Relaxed structures from a DFT study of these cases:
- (cyclopentadienyl)tris(dimethylamido)hafnium adsorbed on a full inhibitor layer of CF3COOH (bound by CF3COOH + NH2* → C2O2F3* + NH3; 3.4 per nm²) on amorphous Si3N4 with 4.3 NH2 and 4.3 NH per nm²
- the reaction N-H* + HfCp(NMe2)3 → N-Hf(C5H5)(NMe2)2* + HNMe2 (HfCp(NMe2)3 = (cyclopentadienyl)tris(dimethylamido)hafnium) at a full inhibitor layer of CF3COOH (bound by CF3COOH + NH2* → C2O2F3* + NH3; 3.4 per nm²) on amorphous Si3N4 with 4.3 NH2 and 4.3 NH per nm²
- the reaction [C2F3O2]* + HfCp(NMe2)3 → NMe2* + [C2F3O2]Hf(C5H5)(NMe2)2 (HfCp(NMe2)3 = (cyclopentadienyl)tris(dimethylamido)hafnium) at a full inhibitor layer of CF3COOH (bound by CF3COOH + NH2* → C2O2F3* + NH3; 3.4 per nm²) on amorphous Si3N4 with 4.3 NH2 and 4.3 NH per nm²
- (cyclopentadienyl)tris(dimethylamido)hafnium adsorbed on a full inhibitor layer of CF3COOH (bound by CF3COOH + NH2* → C2O2F3* + NH3; 3.4 per nm²), less one molecule per cell, on amorphous Si3N4 with 4.3 NH2 and 4.3 NH per nm²
- the reaction N-H* + HfCp(NMe2)3 → N-Hf(C5H5)(NMe2)2* + HNMe2 (HfCp(NMe2)3 = (cyclopentadienyl)tris(dimethylamido)hafnium) at a full inhibitor layer of CF3COOH (bound by CF3COOH + NH2* → C2O2F3* + NH3; 3.4 per nm²), less one molecule per cell, on amorphous Si3N4 with 4.3 NH2 and 4.3 NH per nm²
- the reaction [C2F3O2]* + HfCp(NMe2)3 → NMe2* + [C2F3O2]Hf(C5H5)(NMe2)2 (HfCp(NMe2)3 = (cyclopentadienyl)tris(dimethylamido)hafnium) at a full inhibitor layer of CF3COOH (bound by CF3COOH + NH2* → C2O2F3* + NH3; 3.4 per nm²), less one molecule per cell, on amorphous Si3N4 with 4.3 NH2 and 4.3 NH per nm²

They can include metastable forms and reference structures, such as a clean host or a free molecule. Learned potentials proposed many of the starting structures, and made any amorphous part.

A slab (C19F12H43HfN45O8Si31), relaxed in r2SCAN+rVV10 with the first 39 atoms held:
159
Lattice="10.7284 0 0 0.5929 10.8538 0 0 0 30" pbc="T T F"
H 2.188 4.547 6
H 5.754 2.33 6.18
H 10.494 4.261 6.169
H 3.997 7.335 6.398
H 6.981 8.052 6.418
H 3.483 2.948 6.589
H 6.258 10.457 6.727
H 5.228 4.859 6.786
Si 1.007 4.577 6.898
H 1.956 8.568 7.009
H 10.335 1.802 7.178
N 3.734 6.919 7.282
Si 5.192 1.868 7.478
N 3.711 2.662 7.536
N 8.811 6.255 7.483
H 2.967 10.382 7.474
N 5.474 0.144 7.553
H 8.732 0.884 7.606
H 11.187 8.916 7.608
N 0.959 6.191 7.706
Si 7.428 7.49 7.714
N 8.138 0.096 7.828
Si 4.791 5.75 7.882
Si 2.231 7.385 7.867
N 10.335 8.554 8.019
N 1.193 3.546 8.275
Si 10.277 6.88 8.401
N 3.258 10.443 8.433
Si 10.619 2.415 8.501
N 6.178 6.616 8.522
Si 6.697 0.455 8.707
N 6.376 2.136 8.839
Si 2.889 3.427 8.774
Si 9.291 9.658 8.783
Si 8.696 4.95 8.914
N 7.897 8.588 8.904
N 9.094 3.269 8.985
N 3.942 4.813 9.137
N 2.371 7.853 9.543
Si 2.261 0.796 9.614
N 0.542 1.145 9.564
Si 3.479 9.262 9.639
Si 7.488 3.033 9.84
N 9.802 5.958 9.786
N 7.272 4.741 9.89
N 3.085 2.265 9.99
N 4.976 8.643 10.035
Si 6.635 8.917 10.036
Si 6.419 6.2 10.215
N 7.107 10.529 10.341
N 9.646 10.527 10.308
Si 3.939 5.09 10.829
N 3.412 10.564 10.81
Si 10.524 0.268 10.896
Si 1.964 7.076 11.105
N 7.044 7.585 11.081
N 5.008 6.294 11.241
N 2.306 5.342 11.268
N 7.743 2.459 11.472
Si 10.033 5.754 11.452
Si 8.434 10.317 11.503
Si 3.67 2.451 11.603
N 4.664 3.794 11.641
Si 4.693 7.945 11.648
N 0.963 9.681 11.6
N 11.11 7.056 11.747
N 10.525 4.111 11.813
N 4.743 1.253 12.163
N 3.025 7.997 12.152
N 10.472 1.367 12.27
Si 9.404 2.782 12.317
Si 1.444 4.222 12.282
N 8.959 8.844 12.345
Si 4.366 10.705 12.264
Si 10.638 8.574 12.427
Si 6.438 1.688 12.483
N 2.215 2.695 12.543
N 8.727 6.014 12.517
Si 7.944 7.489 12.494
H 4.874 4.111 12.586
N 5.264 9.283 12.62
N 7.394 0.353 12.889
Si 2.127 9.37 12.853
Si 1.271 1.391 13.181
H 8.572 5.313 13.243
N 2.922 10.85 13.314
H 5.506 9.167 13.597
H 7.86 10.654 13.726
O 6.233 2.599 13.92
N 8.977 3.34 13.859
O 1.394 4.894 13.864
O 7.017 7.604 13.893
N 0.84 8.832 13.864
O 3.632 5.105 14.107
H 8.257 2.941 14.435
H 9.713 3.716 14.439
C 2.507 5.178 14.52
O 0.707 1.765 14.73
H 0.921 8.227 14.665
O 5.38 0.817 15.036
C 5.765 1.952 14.993
C 6.998 6.883 15.016
O 7.636 5.908 15.273
F 4.737 7.427 15.353
C 1.4 2.275 15.737
O 2.553 2.603 15.736
H 10.161 10.185 15.766
C 2.197 5.71 15.936
F 2.116 7.055 15.879
C 5.943 7.503 15.958
H 10.11 7.5 16.047
F 5.419 4.05 16.082
H 1.612 10.212 16.11
F 6.192 8.798 16.171
H 3.094 9.25 16.173
C 5.895 2.825 16.26
F 1.015 5.265 16.379
F 7.216 2.922 16.549
C 9.627 9.636 16.529
F 10.153 3.227 16.674
C 9.599 8.223 16.667
F 3.136 5.389 16.805
C 2.433 9.907 16.757
C 0.48 2.449 16.976
H 3.037 10.799 16.998
F 5.879 6.865 17.113
F 5.287 2.259 17.29
F 10.722 1.272 17.382
C 8.821 10.187 17.552
H 8.054 0.385 17.727
C 8.787 7.907 17.779
F 1.148 3.004 17.977
N 1.953 9.254 17.955
H 8.572 6.916 18.147
H 3.636 7.974 18.108
C 8.307 9.122 18.324
H 10.97 6.139 18.461
C 3.092 8.727 18.696
Hf 10.809 9.105 18.776
H 3.81 9.527 18.937
H 7.646 9.211 19.173
C 0.353 6.167 19.546
H 2.773 8.264 19.63
H 1.457 0.459 19.723
H 1.317 5.692 19.787
H 10.291 5.533 19.98
N 11.024 7.525 20.043
N 10.834 10.63 20.12
H 0.319 1.73 20.205
C 0.613 0.683 20.375
H 8.699 1.121 20.686
H 8.883 10.253 20.82
C 9.097 0.125 20.937
H 0.954 0.612 21.419
C 0.437 7.553 21.483
H 1.399 7.118 21.797
H 11.121 8.577 21.853
H 9.363 0.143 22.004
H 10.376 6.969 21.979

A slab (C19F12H43HfN45O8Si31), relaxed in r2SCAN+rVV10 with the first 39 atoms held:
159
Lattice="10.7284 0 0 0.5929 10.8538 0 0 0 30" pbc="T T F"
H 2.188 4.547 6
H 5.754 2.33 6.18
H 10.494 4.261 6.169
H 3.997 7.335 6.398
H 6.981 8.052 6.418
H 3.483 2.948 6.589
H 6.258 10.457 6.727
H 5.228 4.859 6.786
Si 1.007 4.577 6.898
H 1.956 8.568 7.009
H 10.335 1.802 7.178
N 3.734 6.919 7.282
Si 5.192 1.868 7.478
N 3.711 2.662 7.536
N 8.811 6.255 7.483
H 2.967 10.382 7.474
N 5.474 0.144 7.553
H 8.732 0.884 7.606
H 11.187 8.916 7.608
N 0.959 6.191 7.706
Si 7.428 7.49 7.714
N 8.138 0.096 7.828
Si 4.791 5.75 7.882
Si 2.231 7.385 7.867
N 10.335 8.554 8.019
N 1.193 3.546 8.275
Si 10.277 6.88 8.401
N 3.258 10.443 8.433
Si 10.619 2.415 8.501
N 6.178 6.616 8.522
Si 6.697 0.455 8.707
N 6.376 2.136 8.839
Si 2.889 3.427 8.774
Si 9.291 9.658 8.783
Si 8.696 4.95 8.914
N 7.897 8.588 8.904
N 9.094 3.269 8.985
N 3.942 4.813 9.137
N 2.371 7.853 9.543
Si 2.263 0.799 9.613
N 0.543 1.146 9.566
Si 3.478 9.263 9.636
Si 7.488 3.033 9.844
N 9.798 5.961 9.788
N 7.274 4.742 9.894
N 3.088 2.268 9.992
N 4.978 8.644 10.021
Si 6.636 8.919 10.034
Si 6.421 6.2 10.213
N 7.111 10.529 10.34
N 9.65 10.523 10.307
Si 3.938 5.092 10.832
N 3.411 10.565 10.806
Si 10.525 0.268 10.899
Si 1.965 7.074 11.105
N 7.045 7.584 11.078
N 5.009 6.297 11.236
N 2.306 5.341 11.279
N 7.738 2.467 11.482
Si 10.03 5.755 11.456
Si 8.439 10.307 11.5
Si 3.672 2.458 11.608
Si 4.694 7.95 11.632
N 0.961 9.686 11.614
N 4.658 3.806 11.664
N 11.112 7.054 11.744
N 10.516 4.107 11.802
N 3.032 7.999 12.14
N 4.746 1.255 12.152
N 10.471 1.369 12.272
Si 9.4 2.782 12.323
Si 1.434 4.218 12.283
Si 4.37 10.708 12.253
Si 10.646 8.566 12.438
N 8.965 8.838 12.352
Si 6.439 1.678 12.49
N 2.213 2.695 12.54
N 8.739 6.026 12.54
Si 7.939 7.492 12.499
H 4.889 4.124 12.605
N 5.276 9.289 12.593
N 7.4 0.343 12.88
Si 2.136 9.363 12.851
Si 1.276 1.383 13.171
H 8.509 5.275 13.195
N 2.933 10.843 13.308
H 5.539 9.194 13.565
H 7.89 10.652 13.725
N 8.976 3.331 13.872
O 1.326 4.851 13.875
O 7.035 7.654 13.921
N 0.87 8.795 13.867
O 6.228 2.534 13.957
O 3.527 5.21 14.258
H 8.206 2.975 14.414
H 9.727 3.63 14.48
O 6.59 5.518 14.526
C 2.382 5.147 14.612
H 0.959 8.152 14.638
O 0.748 1.718 14.738
C 6.487 6.698 14.674
O 5.36 0.704 14.975
C 5.75 1.839 14.995
F 4.505 7.868 15.191
H 9.065 9.06 15.514
C 1.549 2.039 15.745
O 2.692 2.391 15.68
C 5.617 7.355 15.777
C 1.959 5.482 16.063
H 10.357 10.117 16.102
F 1.737 6.814 16.155
C 5.85 2.649 16.306
F 5.155 3.775 16.258
F 0.819 4.862 16.405
F 6.255 8.364 16.369
H 10.441 8.37 16.384
C 9.761 9.229 16.357
F 7.152 2.961 16.509
H 9.104 5.325 16.527
H 8.359 6.936 16.577
F 5.239 6.483 16.69
H 7.47 10.458 16.762
F 2.891 5.16 16.938
F 10.272 2.326 17.006
C 0.804 1.88 17.089
C 8.489 6.007 17.137
H 7.508 5.524 17.247
F 5.434 1.922 17.334
F 0.764 0.578 17.412
H 8.154 0.59 17.493
N 9.056 9.354 17.607
C 8.181 10.504 17.598
H 1.66 8.923 18.002
F 1.427 2.535 18.06
N 9.092 6.279 18.423
H 7.602 10.556 18.521
H 10.033 4.387 18.611
H 1.518 6.414 18.96
C 1.287 8.632 18.972
C 9.325 5.041 19.14
Hf 9.541 8.132 19.164
H 8.39 4.473 19.263
C 1.219 7.313 19.478
H 6.812 6.966 19.771
H 0.708 10.582 19.882
C 0.791 9.509 19.97
H 9.723 5.232 20.138
H 5.899 8.434 20.165
N 7.994 8.583 20.409
C 6.762 7.816 20.453
C 0.672 7.372 20.779
C 11.137 8.729 21.082
H 7.055 10.343 21.09
H 8.814 10.336 21.239
C 7.924 9.708 21.316
H 0.492 6.534 21.435
H 6.56 7.431 21.465
H 10.715 9.096 22.005
H 7.824 9.388 22.365

A slab (C19F12H43HfN45O8Si31), relaxed in r2SCAN+rVV10 with the first 39 atoms held:
159
Lattice="10.7284 0 0 0.5929 10.8538 0 0 0 30" pbc="T T F"
H 2.188 4.547 6
H 5.754 2.33 6.18
H 10.494 4.261 6.169
H 3.997 7.335 6.398
H 6.981 8.052 6.418
H 3.483 2.948 6.589
H 6.258 10.457 6.727
H 5.228 4.859 6.786
Si 1.007 4.577 6.898
H 1.956 8.568 7.009
H 10.335 1.802 7.178
N 3.734 6.919 7.282
Si 5.192 1.868 7.478
N 3.711 2.662 7.536
N 8.811 6.255 7.483
H 2.967 10.382 7.474
N 5.474 0.144 7.553
H 8.732 0.884 7.606
H 11.187 8.916 7.608
N 0.959 6.191 7.706
Si 7.428 7.49 7.714
N 8.138 0.096 7.828
Si 4.791 5.75 7.882
Si 2.231 7.385 7.867
N 10.335 8.554 8.019
N 1.193 3.546 8.275
Si 10.277 6.88 8.401
N 3.258 10.443 8.433
Si 10.619 2.415 8.501
N 6.178 6.616 8.522
Si 6.697 0.455 8.707
N 6.376 2.136 8.839
Si 2.889 3.427 8.774
Si 9.291 9.658 8.783
Si 8.696 4.95 8.914
N 7.897 8.588 8.904
N 9.094 3.269 8.985
N 3.942 4.813 9.137
N 2.371 7.853 9.543
Si 2.261 0.796 9.614
N 0.542 1.145 9.564
Si 3.48 9.262 9.639
Si 7.488 3.033 9.84
N 9.802 5.958 9.786
N 7.272 4.741 9.89
N 3.085 2.264 9.99
N 4.976 8.643 10.036
Si 6.635 8.917 10.037
Si 6.419 6.2 10.215
N 7.107 10.529 10.341
N 9.645 10.528 10.308
Si 3.939 5.09 10.829
N 3.413 10.564 10.81
Si 10.524 0.268 10.897
Si 1.964 7.075 11.105
N 7.043 7.585 11.081
N 5.008 6.294 11.24
N 2.306 5.342 11.269
N 7.744 2.459 11.471
Si 10.033 5.753 11.451
Si 8.433 10.318 11.503
Si 3.67 2.451 11.603
N 4.665 3.793 11.639
Si 4.692 7.945 11.649
N 0.964 9.681 11.599
N 11.11 7.056 11.744
N 10.524 4.111 11.813
N 4.742 1.253 12.164
N 3.025 7.997 12.151
N 10.472 1.366 12.271
Si 9.405 2.781 12.317
Si 1.444 4.222 12.283
N 8.959 8.844 12.344
Si 4.366 10.705 12.264
Si 10.638 8.573 12.424
Si 6.438 1.69 12.483
N 2.215 2.695 12.542
N 8.727 6.014 12.515
Si 7.944 7.489 12.494
H 4.876 4.109 12.585
N 5.264 9.283 12.621
N 7.393 0.354 12.889
Si 2.126 9.369 12.853
Si 1.272 1.392 13.182
H 8.574 5.314 13.244
N 2.922 10.849 13.313
H 5.503 9.165 13.598
H 7.858 10.655 13.727
O 6.235 2.608 13.914
N 8.981 3.339 13.861
O 1.389 4.892 13.866
O 7.016 7.601 13.892
N 0.839 8.829 13.862
O 3.627 5.102 14.105
H 8.278 2.926 14.447
H 9.719 3.725 14.433
C 2.504 5.174 14.521
O 0.712 1.767 14.731
H 0.919 8.223 14.663
O 5.387 0.833 15.045
C 5.769 1.968 14.993
C 7.016 6.894 15.024
O 7.678 5.939 15.292
F 4.743 7.397 15.355
C 1.405 2.28 15.738
O 2.556 2.616 15.732
H 10.151 10.121 15.665
C 2.199 5.708 15.938
F 2.114 7.052 15.878
C 5.947 7.501 15.958
F 5.441 4.081 16.063
H 10.12 7.463 16.141
H 3.08 9.257 16.133
H 1.605 10.228 16.084
F 6.173 8.803 16.158
C 5.9 2.85 16.253
F 1.021 5.262 16.391
F 7.22 2.934 16.55
C 9.609 9.623 16.456
F 10.161 3.23 16.681
C 9.599 8.225 16.704
C 2.428 9.918 16.725
F 3.145 5.391 16.803
C 0.487 2.448 16.979
H 3.041 10.806 16.957
F 5.896 6.874 17.12
F 5.279 2.3 17.284
F 10.727 1.27 17.375
C 8.799 10.239 17.434
H 8.031 0.446 17.529
C 8.775 7.983 17.83
N 1.954 9.267 17.927
F 1.154 2.993 17.986
H 3.654 8.01 18.053
H 8.567 7.018 18.266
C 8.287 9.231 18.284
H 0.683 6.39 18.527
C 3.097 8.743 18.657
Hf 10.777 9.199 18.727
H 3.808 9.544 18.918
H 7.637 9.381 19.133
C 0.578 6.394 19.616
H 2.785 8.252 19.579
H 8.027 0.613 19.864
H 9.239 1.907 19.883
H 10.507 5.682 19.875
H 1.517 5.995 20.031
N 10.61 10.797 19.978
N 11.029 7.729 20.103
C 8.988 0.91 20.28
H 0.893 1.306 20.264
H 1.918 10.452 20.432
C 0.536 0.329 20.623
H 8.86 1.024 21.366
C 10.866 7.751 21.539
H 0.411 0.403 21.713
H 10.042 7.098 21.866
H 10.654 8.764 21.88
H 1.047 7.397 22.049

A slab (C8F12H20N42O8Si31), relaxed in r2SCAN+rVV10 with the first 39 atoms held:
121
Lattice="10.7284 0 0 0.5929 10.8538 0 0 0 25" pbc="T T F"
H 2.188 4.547 6
H 5.754 2.33 6.18
H 10.494 4.261 6.169
H 3.997 7.335 6.398
H 6.981 8.052 6.418
H 3.483 2.948 6.589
H 6.258 10.457 6.727
H 5.228 4.859 6.786
Si 1.007 4.577 6.898
H 1.956 8.568 7.009
H 10.335 1.802 7.179
N 3.734 6.919 7.282
Si 5.192 1.868 7.478
N 3.711 2.662 7.536
N 8.811 6.255 7.483
H 2.967 10.382 7.474
N 5.474 0.144 7.553
H 8.732 0.884 7.606
H 11.187 8.916 7.608
N 0.959 6.191 7.706
Si 7.428 7.49 7.714
N 8.138 0.096 7.828
Si 4.791 5.75 7.882
Si 2.231 7.385 7.867
N 10.335 8.554 8.019
N 1.193 3.546 8.275
Si 10.277 6.88 8.401
N 3.258 10.443 8.433
Si 10.619 2.415 8.501
N 6.178 6.616 8.522
Si 6.697 0.455 8.707
N 6.376 2.136 8.839
Si 2.889 3.427 8.774
Si 9.291 9.658 8.783
Si 8.696 4.95 8.914
N 7.897 8.588 8.904
N 9.094 3.269 8.985
N 3.942 4.813 9.137
N 2.371 7.853 9.543
Si 2.262 0.798 9.612
N 0.542 1.145 9.565
Si 3.478 9.263 9.639
Si 7.489 3.033 9.843
N 9.801 5.959 9.788
N 7.272 4.742 9.89
N 3.089 2.265 9.989
N 4.976 8.645 10.033
Si 6.635 8.917 10.035
Si 6.418 6.2 10.214
N 7.109 10.529 10.34
N 9.648 10.523 10.31
Si 3.936 5.093 10.83
N 3.411 10.566 10.808
Si 10.525 0.268 10.901
Si 1.961 7.078 11.107
N 7.045 7.584 11.078
N 5.008 6.296 11.238
N 2.305 5.345 11.273
N 7.746 2.467 11.478
Si 10.031 5.754 11.455
Si 8.434 10.314 11.503
Si 3.672 2.453 11.603
Si 4.69 7.947 11.644
N 0.96 9.683 11.613
N 4.66 3.8 11.651
N 11.107 7.057 11.748
N 10.525 4.113 11.817
N 3.024 7.999 12.15
N 4.745 1.253 12.16
N 10.477 1.369 12.273
Si 9.407 2.782 12.326
Si 1.444 4.225 12.289
Si 4.368 10.704 12.258
Si 10.637 8.572 12.437
N 8.954 8.841 12.355
Si 6.441 1.69 12.485
N 2.217 2.698 12.535
N 8.725 6.014 12.523
Si 7.936 7.486 12.497
H 4.87 4.116 12.596
N 5.268 9.282 12.614
N 7.399 0.356 12.883
Si 2.125 9.366 12.861
Si 1.281 1.39 13.175
H 8.574 5.312 13.251
N 2.929 10.844 13.311
H 5.474 9.158 13.597
H 7.846 10.655 13.715
O 6.231 2.593 13.924
N 8.994 3.322 13.879
O 1.38 4.877 13.879
O 6.999 7.605 13.898
N 0.844 8.817 13.876
O 3.594 5.248 14.159
H 8.24 2.957 14.434
H 9.744 3.64 14.477
C 2.464 5.203 14.563
O 0.775 1.749 14.741
H 0.917 8.194 14.664
O 5.449 0.778 15.034
C 5.787 1.928 14.998
C 6.918 6.83 14.981
O 7.475 5.795 15.184
F 4.791 7.793 15.445
O 2.737 2.448 15.629
C 1.597 2.091 15.728
C 2.106 5.599 16.017
C 5.982 7.506 16.011
F 5.318 3.997 16.084
F 1.801 6.917 16.052
C 5.876 2.806 16.263
F 6.527 8.664 16.413
F 7.188 2.989 16.538
F 1.036 4.93 16.465
F 3.12 5.394 16.836
F 10.385 2.499 17.049
C 0.878 1.948 17.088
F 5.781 6.735 17.061
F 5.314 2.204 17.298
F 0.738 0.645 17.375
F 1.578 2.525 18.055

A slab (C8F12H20N42O8Si31), relaxed in r2SCAN+rVV10 with the first 39 atoms held:
121
Lattice="10.7284 0 0 0.5929 10.8538 0 0 0 25" pbc="T T F"
H 2.188 4.547 6
H 5.754 2.33 6.18
H 10.494 4.261 6.169
H 3.997 7.335 6.398
H 6.981 8.052 6.418
H 3.483 2.948 6.589
H 6.258 10.457 6.727
H 5.228 4.859 6.786
Si 1.007 4.577 6.898
H 1.956 8.568 7.009
H 10.335 1.802 7.179
N 3.734 6.919 7.282
Si 5.192 1.868 7.478
N 3.711 2.662 7.536
N 8.811 6.255 7.483
H 2.967 10.382 7.474
N 5.474 0.144 7.553
H 8.732 0.884 7.606
H 11.187 8.916 7.608
N 0.959 6.191 7.706
Si 7.428 7.49 7.714
N 8.138 0.096 7.828
Si 4.791 5.75 7.882
Si 2.231 7.385 7.867
N 10.335 8.554 8.019
N 1.193 3.546 8.275
Si 10.277 6.88 8.401
N 3.258 10.443 8.433
Si 10.619 2.415 8.501
N 6.178 6.616 8.522
Si 6.697 0.455 8.707
N 6.376 2.136 8.839
Si 2.889 3.427 8.774
Si 9.291 9.658 8.783
Si 8.696 4.95 8.914
N 7.897 8.588 8.904
N 9.094 3.269 8.985
N 3.942 4.813 9.137
N 2.371 7.853 9.543
Si 2.261 0.797 9.613
N 0.541 1.144 9.564
Si 3.477 9.263 9.637
Si 7.488 3.033 9.842
N 9.802 5.959 9.787
N 7.272 4.742 9.89
N 3.087 2.265 9.989
N 4.974 8.643 10.031
Si 6.633 8.916 10.033
Si 6.419 6.2 10.213
N 7.106 10.527 10.339
N 9.646 10.524 10.308
Si 3.936 5.093 10.831
N 3.41 10.564 10.807
Si 10.523 0.269 10.9
Si 1.96 7.078 11.106
N 7.048 7.583 11.073
N 5.009 6.297 11.24
N 2.304 5.346 11.272
N 7.742 2.468 11.478
Si 10.032 5.753 11.455
Si 8.432 10.309 11.499
Si 3.67 2.453 11.603
Si 4.685 7.948 11.642
N 0.959 9.683 11.609
N 4.657 3.802 11.655
N 11.108 7.057 11.749
N 10.525 4.111 11.814
N 3.022 8 12.149
N 4.744 1.253 12.155
N 10.475 1.37 12.27
Si 9.404 2.783 12.323
Si 1.443 4.225 12.288
Si 4.368 10.705 12.257
Si 10.637 8.572 12.436
N 8.955 8.838 12.352
Si 6.439 1.685 12.483
N 2.216 2.698 12.537
N 8.728 6.015 12.523
Si 7.935 7.484 12.492
H 4.867 4.118 12.6
N 5.267 9.281 12.61
N 7.397 0.35 12.877
Si 2.124 9.369 12.858
Si 1.276 1.39 13.172
H 8.547 5.296 13.226
N 2.929 10.846 13.308
H 5.494 9.163 13.59
H 7.864 10.656 13.717
O 6.227 2.57 13.936
N 8.982 3.323 13.871
O 1.376 4.875 13.878
O 7.009 7.612 13.901
N 0.845 8.821 13.873
O 3.587 5.253 14.175
H 8.187 3.011 14.401
H 9.716 3.647 14.483
C 2.454 5.2 14.57
O 0.758 1.738 14.734
H 0.919 8.209 14.67
C 6.831 6.759 14.909
O 5.42 0.742 15.008
C 5.769 1.89 14.995
O 7.255 5.648 15.009
F 4.802 7.852 15.485
C 1.557 2.082 15.737
O 2.693 2.455 15.662
C 2.084 5.588 16.023
C 5.978 7.44 16.003
F 5.252 3.92 16.128
F 1.796 6.909 16.063
C 5.847 2.746 16.276
F 7.155 2.959 16.545
F 0.999 4.931 16.452
F 6.618 8.523 16.466
F 3.082 5.363 16.855
F 10.328 2.5 17.025
F 5.736 6.62 17.007
C 0.809 1.923 17.08
F 0.636 0.619 17.335
F 5.311 2.106 17.303
F 1.498 2.466 18.073

A slab (C19F12H43HfN45O8Si31), relaxed in r2SCAN+rVV10 with the first 39 atoms held:
159
Lattice="10.7284 0 0 0.5929 10.8538 0 0 0 30" pbc="T T F"
H 2.188 4.547 6
H 5.754 2.33 6.18
H 10.494 4.261 6.169
H 3.997 7.335 6.398
H 6.981 8.052 6.417
H 3.483 2.948 6.589
H 6.258 10.457 6.727
H 5.228 4.859 6.786
Si 1.007 4.577 6.898
H 1.956 8.568 7.009
H 10.335 1.802 7.178
N 3.734 6.919 7.282
Si 5.192 1.868 7.478
N 3.711 2.662 7.536
N 8.811 6.255 7.483
H 2.967 10.382 7.474
N 5.474 0.144 7.553
H 8.732 0.884 7.606
H 11.187 8.916 7.608
N 0.959 6.191 7.706
Si 7.428 7.49 7.714
N 8.138 0.096 7.828
Si 4.791 5.75 7.882
Si 2.231 7.385 7.867
N 10.335 8.554 8.019
N 1.193 3.546 8.275
Si 10.277 6.88 8.401
N 3.258 10.443 8.433
Si 10.619 2.415 8.501
N 6.178 6.616 8.522
Si 6.697 0.455 8.707
N 6.376 2.136 8.839
Si 2.889 3.427 8.774
Si 9.291 9.658 8.783
Si 8.696 4.95 8.914
N 7.897 8.588 8.904
N 9.094 3.269 8.985
N 3.942 4.813 9.137
N 2.371 7.853 9.543
Si 2.261 0.796 9.613
N 0.54 1.156 9.578
Si 3.469 9.266 9.646
Si 7.485 3.037 9.845
N 9.814 5.947 9.791
N 7.271 4.745 9.888
N 3.104 2.253 9.968
N 4.968 8.641 10.045
Si 6.627 8.916 10.034
Si 6.418 6.202 10.217
N 7.101 10.526 10.339
N 9.639 10.532 10.306
Si 3.948 5.093 10.816
N 3.422 10.574 10.81
Si 10.527 0.25 10.901
Si 1.947 7.098 11.115
N 7.047 7.585 11.079
N 2.319 5.349 11.266
N 5.011 6.294 11.257
N 7.742 2.489 11.493
Si 10.042 5.768 11.466
Si 8.434 10.297 11.496
Si 3.695 2.44 11.573
N 4.706 3.774 11.564
N 0.97 9.665 11.571
Si 4.661 7.948 11.653
N 11.102 7.066 11.772
N 10.542 4.132 11.889
N 4.744 1.245 12.179
N 3.007 8.004 12.163
N 10.47 1.359 12.297
Si 9.404 2.776 12.344
Si 1.476 4.224 12.281
Si 4.353 10.693 12.274
N 8.947 8.837 12.368
Si 6.441 1.675 12.488
N 2.214 2.678 12.467
H 5.014 4.058 12.489
N 8.711 6.005 12.51
Si 7.935 7.484 12.494
Si 10.648 8.595 12.509
N 5.266 9.268 12.637
N 7.409 0.352 12.866
Si 2.052 9.362 12.922
Si 1.294 1.391 13.145
H 8.52 5.267 13.189
N 2.91 10.839 13.321
H 5.459 9.146 13.624
H 7.867 10.666 13.708
N 8.973 3.291 13.903
O 1.711 4.994 13.855
N 0.794 8.859 13.944
O 6.242 2.539 13.968
O 7.098 7.59 14.008
O 3.849 4.286 14.092
C 2.964 5.079 14.264
H 8.134 3.009 14.378
F 4.522 6.795 14.43
H 9.723 3.444 14.561
O 0.887 1.964 14.72
O 7.049 5.451 14.765
H 9.734 0.049 14.879
H 10.546 6.22 14.869
C 6.935 6.632 14.911
O 5.484 0.688 15.028
C 5.807 1.844 15.017
C 3.395 6.345 15.026
F 2.54 7.344 15.034
H 9.254 7.416 14.973
H 8.183 9.384 15.291
O 3.021 2.002 15.476
H 0.602 8.217 15.452
C 1.858 2.266 15.566
C 9.942 6.817 15.556
C 9.108 0.086 15.758
C 8.576 10.11 15.986
H 1.878 10.389 16.046
H 9.395 6.15 16.221
C 5.872 2.669 16.329
F 5.151 3.778 16.313
F 3.704 6.043 16.29
C 6.586 7.198 16.322
N 10.825 7.721 16.311
F 5.755 8.247 16.274
F 7.159 3.021 16.549
F 0.21 3.702 16.6
H 1.261 5.985 16.606
C 1.381 3.07 16.8
H 3.109 9.352 16.751
C 9.287 0.879 16.906
F 7.704 7.614 16.961
C 2.416 10.176 16.974
H 10.052 1.61 17.068
F 2.299 3.988 17.105
F 6.063 6.255 17.088
H 2.439 0.188 17.24
C 0.975 6.877 17.155
C 8.03 10.43 17.253
F 5.466 1.925 17.36
H 1.864 7.42 17.459
Hf 10.294 9.392 17.667
H 7.153 9.992 17.701
C 8.26 0.56 17.832
F 1.241 2.278 17.875
H 0.437 6.552 18.049
N 1.506 9.807 18.046
H 8.113 1.024 18.797
H 9.018 6.592 18.839
H 3.02 8.845 19.151
C 2.232 9.603 19.282
N 9.659 8.519 19.376
H 2.73 10.526 19.611
C 8.972 7.284 19.68
H 7.91 7.451 19.912
H 1.572 9.258 20.077
H 10.15 10.376 20.252
H 9.426 6.789 20.55
C 9.627 9.442 20.496
H 8.599 9.705 20.785
H 10.131 9.02 21.377
